Relaxed surfaces of HgCd4S5 (R3m)

Miller indices refer to the conventional cell with roughly a = 4.2 Å, c = 51.4 Å. A slab's termination, or an adsorbate's site, needn't be the most stable one. Unless it was free, the lattice is the bulk crystal's, which may come from another functional.

A (11-20) slab (16 Cd, 4 Hg and 20 S atoms), relaxed in RPBE with the first 20 atoms held:
40
Lattice="7.3763 0 0 2.4588 17.3711 0 0 0 20.7681" pbc="T T F"
Hg 3.688 -0.001 9.319
S 3.688 2.624 9.319
Cd 1.229 3.474 9.319
S 1.229 6.08 9.319
Cd 6.147 6.94 9.319
S 6.147 9.542 9.319
Cd 3.688 10.402 9.319
S 3.688 13.005 9.319
Cd 8.606 13.862 9.319
S 8.606 16.465 9.319
Hg 0 -0.001 11.449
S 7.376 2.624 11.449
Cd 4.918 3.474 11.449
S 4.918 6.08 11.449
Cd 2.459 6.94 11.449
S 2.459 9.542 11.449
Cd 7.376 10.402 11.449
S 7.376 13.005 11.449
Cd 4.918 13.862 11.449
S 4.918 16.465 11.449
S 7.471 2.692 7.118
S 5.021 6.154 7.118
S 2.56 9.616 7.12
S 7.475 13.08 7.121
S 5.031 16.544 7.076
Hg 0.385 0.255 7.627
Cd 5.249 3.719 7.634
Cd 2.802 7.184 7.636
Cd 7.718 10.647 7.635
Cd 5.257 14.111 7.642
Hg 4.073 0.255 13.141
Cd 1.561 3.719 13.134
Cd 6.49 7.184 13.132
Cd 4.03 10.647 13.133
Cd 8.946 14.111 13.126
S 1.333 6.154 13.65
S 6.248 9.616 13.648
S 3.787 13.08 13.647
S 3.783 2.692 13.65
S 8.719 16.544 13.692

A (11-20) slab with O added as an adsorbate (16 Cd, 4 Hg, 1 O and 20 S atoms), relaxed in RPBE with the first 20 atoms held:
41
Lattice="7.3763 0 0 2.4588 17.3711 0 0 0 20.7681" pbc="T T F"
S 5.031 16.544 5.826
S 7.471 2.692 5.868
S 5.021 6.154 5.868
S 2.56 9.616 5.87
S 7.475 13.08 5.871
Hg 0.385 0.255 6.377
Cd 5.249 3.719 6.384
Cd 2.802 7.184 6.386
Cd 7.718 10.647 6.385
Cd 5.257 14.111 6.392
Hg 3.688 -0.001 8.069
S 3.688 2.624 8.069
Cd 1.229 3.474 8.069
S 1.229 6.08 8.069
Cd 6.147 6.94 8.069
S 6.147 9.542 8.069
Cd 3.688 10.402 8.069
S 3.688 13.005 8.069
Cd 8.606 13.862 8.069
S 8.606 16.465 8.069
S 4.758 16.362 10.103
S 7.343 2.536 10.192
S 4.891 6.067 10.197
S 2.44 9.514 10.187
S 7.426 12.971 10.229
Cd 4.938 3.453 10.285
Cd 2.415 6.913 10.296
Cd 7.339 10.365 10.305
Cd 4.949 13.753 10.354
Hg 9.338 16.982 10.519
Hg 3.158 0.584 11.667
Cd 1.393 3.78 11.836
Cd 6.435 7.146 11.893
Cd 4.004 10.525 11.901
Cd 9.009 13.94 12.003
S 3.66 2.772 12.477
S 1.286 6.175 12.484
S 6.233 9.559 12.478
S 3.863 12.939 12.515
S 8.667 16.342 12.911
O 7.148 16.565 13.157

A (11-20) slab with O added as an adsorbate (16 Cd, 4 Hg, 1 O and 20 S atoms), relaxed in RPBE with the first 20 atoms held:
41
Lattice="7.3763 0 0 2.4588 17.3711 0 0 0 20.7681" pbc="T T F"
S 5.031 16.544 5.826
S 7.471 2.692 5.868
S 5.021 6.154 5.868
S 2.56 9.616 5.87
S 7.475 13.08 5.871
Hg 0.385 0.255 6.377
Cd 5.249 3.719 6.384
Cd 2.802 7.184 6.386
Cd 7.718 10.647 6.385
Cd 5.257 14.111 6.392
Hg 3.688 -0.001 8.069
S 3.688 2.624 8.069
Cd 1.229 3.474 8.069
S 1.229 6.08 8.069
Cd 6.147 6.94 8.069
S 6.147 9.542 8.069
Cd 3.688 10.402 8.069
S 3.688 13.005 8.069
Cd 8.606 13.862 8.069
S 8.606 16.465 8.069
S 7.366 2.587 10.196
Cd 4.921 3.493 10.227
S 4.903 6.089 10.193
S 2.432 9.461 10.177
S 7.356 12.86 10.161
Hg 2.593 17.168 10.199
Cd 2.41 6.868 10.303
Cd 7.336 10.276 10.329
Cd 4.818 13.484 10.385
S 5.154 16.974 10.476
O 5.493 15.511 10.986
Cd 1.489 3.656 11.885
Cd 6.453 7.095 11.937
Cd 8.75 14 11.916
Cd 3.914 10.472 11.971
Hg 4.696 0.708 12.444
S 1.302 6.087 12.489
S 6.174 9.52 12.498
S 3.569 12.884 12.537
S 3.852 2.967 12.562
S 8.913 16.448 12.589

A (11-20) slab with O added as an adsorbate (16 Cd, 4 Hg, 1 O and 20 S atoms), relaxed in RPBE with the first 20 atoms held:
41
Lattice="7.3763 0 0 2.4588 17.3711 0 0 0 20.7681" pbc="T T F"
S 5.031 16.544 5.826
S 7.471 2.692 5.868
S 5.021 6.154 5.868
S 2.56 9.616 5.87
S 7.475 13.08 5.871
Hg 0.385 0.255 6.377
Cd 5.249 3.719 6.384
Cd 2.802 7.184 6.386
Cd 7.718 10.647 6.385
Cd 5.257 14.111 6.392
Hg 3.688 -0.001 8.069
S 3.688 2.624 8.069
Cd 1.229 3.474 8.069
S 1.229 6.08 8.069
Cd 6.147 6.94 8.069
S 6.147 9.542 8.069
Cd 3.688 10.402 8.069
S 3.688 13.005 8.069
Cd 8.606 13.862 8.069
S 8.606 16.465 8.069
O 6.832 3.216 9.675
S 4.852 6.1 10.206
S 2.431 9.51 10.195
S 7.352 12.93 10.183
S 4.959 16.396 10.249
Cd 4.707 3.494 10.311
Cd 2.382 6.905 10.313
Cd 7.328 10.326 10.311
Cd 4.888 13.797 10.332
Hg 9.726 17.047 10.424
S 0.555 2.257 10.482
Cd 6.427 7.079 11.928
Cd 3.995 10.535 11.914
Cd 8.871 13.908 11.949
Hg 4.04 0.152 11.966
Cd 1.724 3.692 12.228
S 1.302 6.126 12.528
S 6.213 9.52 12.481
S 3.749 12.961 12.483
S 3.985 2.599 12.586
S 8.63 16.318 12.63

A (11-20) slab (16 Cd, 4 Hg and 20 S atoms), relaxed in RPBE with the first 20 atoms held:
40
Lattice="7.3763 0 0 2.4588 17.3711 0 0 0 20.7681" pbc="T T F"
S 5.031 16.544 5.826
S 7.471 2.692 5.868
S 5.021 6.154 5.868
S 2.56 9.616 5.87
S 7.475 13.08 5.871
Hg 0.385 0.255 6.377
Cd 5.249 3.719 6.384
Cd 2.802 7.184 6.386
Cd 7.718 10.647 6.385
Cd 5.257 14.111 6.392
Hg 3.688 -0.001 8.069
S 3.688 2.624 8.069
Cd 1.229 3.474 8.069
S 1.229 6.08 8.069
Cd 6.147 6.94 8.069
S 6.147 9.542 8.069
Cd 3.688 10.402 8.069
S 3.688 13.005 8.069
Cd 8.606 13.862 8.069
S 8.606 16.465 8.069
S 7.337 2.567 10.183
S 4.884 6.057 10.194
S 2.421 9.521 10.194
S 7.332 12.985 10.194
S 4.898 16.461 10.224
Cd 4.879 3.439 10.304
Cd 2.409 6.906 10.309
Cd 7.321 10.371 10.308
Cd 4.861 13.852 10.313
Hg 9.76 17.256 10.358
Hg 3.994 0.239 11.944
Cd 1.477 3.666 11.88
Cd 6.425 7.141 11.902
Cd 3.96 10.604 11.902
Cd 8.863 14.049 11.91
S 3.712 2.671 12.472
S 1.26 6.099 12.46
S 6.175 9.571 12.465
S 3.711 13.035 12.466
S 8.626 16.479 12.542

A (11-20) slab with CO added as an adsorbate (1 C, 16 Cd, 4 Hg, 1 O and 20 S atoms), relaxed in RPBE with the first 20 atoms held:
42
Lattice="7.3763 0 0 2.4588 17.3711 0 0 0 20.7681" pbc="T T F"
S 5.031 16.544 5.826
S 7.471 2.692 5.868
S 5.021 6.154 5.868
S 2.56 9.616 5.87
S 7.475 13.08 5.871
Hg 0.385 0.255 6.377
Cd 5.249 3.719 6.384
Cd 2.802 7.184 6.386
Cd 7.718 10.647 6.385
Cd 5.257 14.111 6.392
Hg 3.688 -0.001 8.069
S 3.688 2.624 8.069
Cd 1.229 3.474 8.069
S 1.229 6.08 8.069
Cd 6.147 6.94 8.069
S 6.147 9.542 8.069
Cd 3.688 10.402 8.069
S 3.688 13.005 8.069
Cd 8.606 13.862 8.069
S 8.606 16.465 8.069
S 7.34 2.579 10.186
S 4.886 6.055 10.196
S 2.422 9.513 10.192
S 7.336 12.986 10.196
S 4.89 16.456 10.221
Cd 4.872 3.437 10.302
Cd 2.407 6.891 10.312
Cd 7.326 10.37 10.306
Cd 4.863 13.848 10.313
Hg 9.753 17.287 10.352
Hg 3.987 0.225 11.928
Cd 6.431 7.142 11.898
Cd 3.961 10.6 11.895
Cd 8.872 14.052 11.906
Cd 1.43 3.625 11.981
S 3.72 2.659 12.471
S 1.26 6.096 12.464
S 6.178 9.572 12.463
S 3.715 13.031 12.466
S 8.63 16.481 12.538
C 7.515 2.658 14.463
O 7.146 2.366 15.498

A (11-20) slab with C added as an adsorbate (1 C, 16 Cd, 4 Hg and 20 S atoms), relaxed in RPBE with the first 20 atoms held:
41
Lattice="7.3763 0 0 2.4588 17.3711 0 0 0 20.7681" pbc="T T F"
S 5.031 16.544 5.826
S 7.471 2.692 5.868
S 5.021 6.154 5.868
S 2.56 9.616 5.87
S 7.475 13.08 5.871
Hg 0.385 0.255 6.377
Cd 5.249 3.719 6.384
Cd 2.802 7.184 6.386
Cd 7.718 10.647 6.385
Cd 5.257 14.111 6.392
Hg 3.688 -0.001 8.069
S 3.688 2.624 8.069
Cd 1.229 3.474 8.069
S 1.229 6.08 8.069
Cd 6.147 6.94 8.069
S 6.147 9.542 8.069
Cd 3.688 10.402 8.069
S 3.688 13.005 8.069
Cd 8.606 13.862 8.069
S 8.606 16.465 8.069
Cd 5.121 14.059 9.99
S 7.313 2.525 10.162
S 4.874 6.07 10.187
S 2.444 9.551 10.206
S 7.389 12.957 10.197
Cd 4.884 3.462 10.283
Cd 2.404 6.953 10.308
Cd 7.32 10.325 10.308
S 4.954 16.553 10.286
Hg 9.779 17.147 10.363
Cd 1.402 3.685 11.834
Cd 6.412 7.153 11.899
Cd 3.938 10.68 12.038
Hg 4.189 0.396 12.138
Cd 8.872 13.865 12.148
S 1.249 6.104 12.448
S 3.674 2.769 12.469
S 6.174 9.57 12.466
S 8.644 16.402 12.548
C 3.449 12.813 12.588
S 4.678 13.757 13.146

A (11-20) slab with C added as an adsorbate (1 C, 16 Cd, 4 Hg and 20 S atoms), relaxed in RPBE with the first 20 atoms held:
41
Lattice="7.3763 0 0 2.4588 17.3711 0 0 0 20.7681" pbc="T T F"
S 5.031 16.544 5.826
S 7.471 2.692 5.868
S 5.021 6.154 5.868
S 2.56 9.616 5.87
S 7.475 13.08 5.871
Hg 0.385 0.255 6.377
Cd 5.249 3.719 6.384
Cd 2.802 7.184 6.386
Cd 7.718 10.647 6.385
Cd 5.257 14.111 6.392
Hg 3.688 -0.001 8.069
S 3.688 2.624 8.069
Cd 1.229 3.474 8.069
S 1.229 6.08 8.069
Cd 6.147 6.94 8.069
S 6.147 9.542 8.069
Cd 3.688 10.402 8.069
S 3.688 13.005 8.069
Cd 8.606 13.862 8.069
S 8.606 16.465 8.069
S 7.198 2.194 9.941
S 4.936 6.003 10.21
S 2.432 9.525 10.202
Cd 4.814 13.911 10.245
S 4.664 16.509 10.21
Cd 2.46 6.908 10.301
Cd 7.326 10.394 10.304
S 7.335 13.021 10.252
Cd 4.492 3.427 10.366
C 7.672 2.287 11.528
Cd 6.491 7.084 11.928
Cd 3.993 10.602 11.897
Hg 6.275 16.68 11.935
Cd 8.868 13.941 12.045
Cd 1.802 3.707 12.386
S 1.39 6.179 12.524
S 6.194 9.53 12.452
S 3.772 13.046 12.473
Hg 6.788 0.644 12.577
S 3.968 2.452 12.562
S 8.084 16.033 13.443

A (11-20) slab with C added as an adsorbate (1 C, 16 Cd, 4 Hg and 20 S atoms), relaxed in RPBE with the first 20 atoms held:
41
Lattice="7.3763 0 0 2.4588 17.3711 0 0 0 20.7681" pbc="T T F"
S 5.031 16.544 5.826
S 7.471 2.692 5.868
S 5.021 6.154 5.868
S 2.56 9.616 5.87
S 7.475 13.08 5.871
Hg 0.385 0.255 6.377
Cd 5.249 3.719 6.384
Cd 2.802 7.184 6.386
Cd 7.718 10.647 6.385
Cd 5.257 14.111 6.392
Hg 3.688 -0.001 8.069
S 3.688 2.624 8.069
Cd 1.229 3.474 8.069
S 1.229 6.08 8.069
Cd 6.147 6.94 8.069
S 6.147 9.542 8.069
Cd 3.688 10.402 8.069
S 3.688 13.005 8.069
Cd 8.606 13.862 8.069
S 8.606 16.465 8.069
S 7.328 2.511 10.182
Cd 4.954 3.435 10.182
S 4.86 6.072 10.206
S 2.423 9.534 10.186
S 7.355 12.985 10.193
Hg 2.633 16.942 10.236
Cd 2.388 6.946 10.292
Cd 7.322 10.394 10.294
Cd 4.891 13.964 10.295
S 5.132 16.51 10.289
Cd 1.03 3.957 11.855
Cd 6.342 7.259 11.873
Cd 3.986 10.615 11.86
Cd 8.935 13.883 11.909
S 3.377 2.88 12.303
S 1.2 6.303 12.509
S 6.202 9.648 12.484
S 3.83 13.006 12.455
S 9.253 16.266 12.651
Hg 4.783 0.177 12.943
C 3.168 1.51 13.243

A (11-20) slab with C added as an adsorbate (1 C, 16 Cd, 4 Hg and 20 S atoms, net moment 0.7 μB), relaxed in RPBE with the first 20 atoms held:
41
Lattice="7.3763 0 0 2.4588 17.3711 0 0 0 20.7681" pbc="T T F"
S 5.031 16.544 5.826
S 7.471 2.692 5.868
S 5.021 6.154 5.868
S 2.56 9.616 5.87
S 7.475 13.08 5.871
Hg 0.385 0.255 6.377
Cd 5.249 3.719 6.384
Cd 2.802 7.184 6.386
Cd 7.718 10.647 6.385
Cd 5.257 14.111 6.392
Hg 3.688 -0.001 8.069
S 3.688 2.624 8.069
Cd 1.229 3.474 8.069
S 1.229 6.08 8.069
Cd 6.147 6.94 8.069
S 6.147 9.542 8.069
Cd 3.688 10.402 8.069
S 3.688 13.005 8.069
Cd 8.606 13.862 8.069
S 8.606 16.465 8.069
S 6.946 2.344 9.985
S 5.066 6.147 10.243
Cd 2.589 6.982 10.195
S 2.486 9.574 10.222
S 7.405 12.982 10.249
Cd 7.352 10.363 10.276
Cd 4.861 13.735 10.273
S 4.838 16.403 10.281
Cd 4.59 3.535 10.388
Hg 9.579 17.033 10.5
Cd 0.6 3.372 11.851
Cd 4.107 10.489 11.949
Hg 6.553 16.432 11.933
Cd 6.66 7.132 11.976
Cd 8.998 13.811 12.054
S 6.361 9.561 12.519
S 3.893 12.929 12.525
S 1.722 6.381 12.65
C 2.012 4.633 12.732
S 3.608 3.992 12.837
S 8.662 16.189 12.985

A (11-20) slab with C added as an adsorbate (1 C, 16 Cd, 4 Hg and 20 S atoms), relaxed in RPBE with the first 20 atoms held:
41
Lattice="7.3763 0 0 2.4588 17.3711 0 0 0 20.7681" pbc="T T F"
S 5.031 16.544 5.826
S 7.471 2.692 5.868
S 5.021 6.154 5.868
S 2.56 9.616 5.87
S 7.475 13.08 5.871
Hg 0.385 0.255 6.377
Cd 5.249 3.719 6.384
Cd 2.802 7.184 6.386
Cd 7.718 10.647 6.385
Cd 5.257 14.111 6.392
Hg 3.688 -0.001 8.069
S 3.688 2.624 8.069
Cd 1.229 3.474 8.069
S 1.229 6.08 8.069
Cd 6.147 6.94 8.069
S 6.147 9.542 8.069
Cd 3.688 10.402 8.069
S 3.688 13.005 8.069
Cd 8.606 13.862 8.069
S 8.606 16.465 8.069
S 4.621 16.361 10.045
S 7.399 2.667 10.226
S 4.895 6.093 10.218
S 2.445 9.538 10.196
S 7.339 12.946 10.226
Cd 4.973 3.468 10.251
Cd 2.415 6.936 10.272
Cd 7.318 10.335 10.269
Cd 4.834 13.793 10.353
Hg 8.86 17.154 10.89
Hg 3.024 0.659 11.466
Cd 1.439 3.897 11.855
Cd 6.461 7.142 11.9
Cd 4.043 10.492 11.91
Cd 8.74 13.307 12.265
S 3.662 2.726 12.449
S 1.344 6.276 12.529
S 6.271 9.568 12.494
S 3.792 12.906 12.537
S 8.152 16.337 13.671
C 8.073 14.792 13.813
